Relaxed structures: Pm-3m Ti3AlN(110) on Pm-3m BaSnO3(110)

1 cell of Ti3AlN(110) on 1 of BaSnO3(110), with [001] along [001]; the film is strained by +0.3% and +0.3% in the plane and −0.2% along its normal. The learned potential PET-MAD placed the film on the substrate, for up to three pairs of terminations. DFT then relaxed up to 6 Å on each side of the interface, with the rest of the substrate held and the rest of the film rigid, and the same atoms of each slab alone.

The interface (4 Al, 7 Ba, 4 N, 21 O, 7 Sn and 12 Ti atoms), relaxed in r2SCAN+rVV10:
55
Lattice="4.1233 0 0 0 5.8312 0 0 0 44.8" pbc="T T F"
O 2.063 4.471 6.553
Ba 0.001 5.684 7.561
O 0.001 2.621 7.705
Sn 2.063 2.974 7.802
O 2.062 1.304 9
O 2.058 4.23 9.373
O 4.123 0.017 10.632
Sn 2.061 5.826 10.636
Ba 4.121 2.889 10.683
O 2.062 1.458 12.105
O 2.062 4.373 12.105
Ba 0 0 13.563
O 0 2.916 13.563
Sn 2.062 2.916 13.563
O 2.062 1.458 15.021
O 2.062 4.373 15.021
O 0 0 16.478
Sn 2.062 0 16.478
Ba 0 2.916 16.478
O 2.062 1.458 17.936
O 2.062 4.373 17.936
Ba 0 0 19.394
O 0 2.916 19.394
Sn 2.062 2.916 19.394
O 2.062 1.458 20.852
O 2.062 4.373 20.852
Sn 2.062 0.002 22.303
Ba 0 2.915 22.267
O 0 5.819 22.325
O 2.061 1.454 23.775
O 2.061 4.391 23.809
Ba 0 0.02 25.207
Sn 2.065 2.934 25.292
O 2.06 5.454 26.825
O 4.121 1.49 27.682
Ti 2.059 1.297 27.885
Ti 2.059 4.36 28.343
Ti 4.121 2.43 29.381
N 2.059 2.529 29.432
Al 4.121 5.274 29.719
Ti 2.059 0.802 30.782
Ti 2.059 3.748 31.11
Al 4.12 2.404 32.382
N 2.059 5.39 32.411
Ti 4.121 5.293 32.525
Ti 2.059 1.032 33.88
Ti 2.059 3.944 33.879
N 2.054 2.49 35.335
Ti 4.114 2.484 35.265
Al 4.118 5.404 35.338
Ti 2.054 1.081 36.849
Ti 2.054 3.891 36.857
Al 4.117 2.488 38.074
N 2.062 5.404 38.132
Ti 4.114 5.402 38.303

The strained slab of Pm-3m Ti3AlN(110) alone (4 Al, 4 N and 12 Ti atoms), relaxed in r2SCAN+rVV10:
20
Lattice="4.1233 0 0 0 5.8312 0 0 0 24" pbc="T T F"
Ti 2.06 1.083 6.956
Ti 2.06 3.911 6.958
Al 4.122 5.412 8.217
N 2.06 2.496 8.314
Ti 4.122 2.496 8.42
Ti 2.061 1.033 9.757
Ti 2.062 3.956 9.76
Al 4.123 2.496 11.195
Ti 0 5.41 11.208
N 2.061 5.412 11.204
Ti 2.062 1.04 12.648
Ti 2.062 3.951 12.647
Ti 4.118 2.491 14.034
N 2.058 2.497 14.103
Al 4.121 5.411 14.106
Ti 2.057 1.088 15.618
Ti 2.057 3.898 15.626
Al 4.12 2.495 16.843
N 2.066 5.411 16.901
Ti 4.118 5.409 17.072

The interface (4 Al, 7 Ba, 4 N, 21 O, 7 Sn and 12 Ti atoms), relaxed in r2SCAN+rVV10:
55
Lattice="4.1233 0 0 0 5.8312 0 0 0 46.08" pbc="T T F"
O 2.063 4.471 6.98
Ba 0.001 5.684 7.988
O 0.001 2.621 8.132
Sn 2.063 2.974 8.229
O 2.062 1.304 9.427
O 2.058 4.23 9.8
O 4.123 0.017 11.059
Ba 4.121 2.889 11.11
Sn 2.061 5.826 11.063
O 2.062 1.458 12.532
O 2.062 4.373 12.532
Ba 0 0 13.99
O 0 2.916 13.99
Sn 2.062 2.916 13.99
O 2.062 1.458 15.447
O 2.062 4.373 15.447
O 0 0 16.905
Sn 2.062 0 16.905
Ba 0 2.916 16.905
O 2.062 1.458 18.363
O 2.062 4.373 18.363
Ba 0 0 19.821
O 0 2.916 19.821
Sn 2.062 2.916 19.821
O 2.062 1.458 21.279
O 2.062 4.373 21.279
Sn 2.06 0.005 22.736
Ba 4.122 2.937 22.675
O 4.122 5.785 22.776
O 2.062 1.526 24.107
O 2.057 4.495 24.413
Ba 4.121 0.32 25.484
Sn 2.056 3.049 25.936
O 4.114 3.792 26.427
O 2.051 4.193 28.183
Ti 4.112 4.104 28.387
N 4.112 2.54 29.462
Ti 2.05 2.568 29.547
Al 2.05 5.493 29.591
Ti 4.112 0.959 30.709
Ti 4.111 3.88 31.16
Al 2.049 2.547 32.386
Ti 2.049 5.452 32.425
N 4.111 5.574 32.369
Ti 4.112 1.203 33.836
Ti 4.109 4.12 33.844
Ti 2.045 2.606 35.236
N 4.108 2.646 35.296
Al 2.047 5.5 35.281
Ti 4.109 1.034 36.613
Ti 4.109 3.928 36.909
Al 2.049 2.458 38.039
Ti 2.045 5.418 38.131
N 4.106 5.464 38.26
Ti 4.11 1.244 39.247

The strained slab of Pm-3m Ti3AlN(110) alone (4 Al, 4 N and 12 Ti atoms), relaxed in r2SCAN+rVV10:
20
Lattice="4.1233 0 0 0 5.8312 0 0 0 24" pbc="T T F"
Ti 4.106 4.148 6.553
N 4.106 2.547 7.54
Ti 2.045 2.53 7.721
Al 2.045 5.377 7.762
Ti 4.107 1.042 8.912
Ti 4.106 3.96 9.22
Al 2.045 2.624 10.523
N 4.106 5.604 10.522
Ti 2.045 5.557 10.591
Ti 4.108 1.26 11.997
Ti 4.106 4.176 12.004
Ti 2.041 2.662 13.396
Al 2.043 5.556 13.441
N 4.104 2.702 13.456
Ti 4.106 1.091 14.774
Ti 4.105 3.985 15.069
Al 2.045 2.515 16.2
Ti 2.041 5.474 16.291
N 4.102 5.521 16.42
Ti 4.107 1.301 17.407
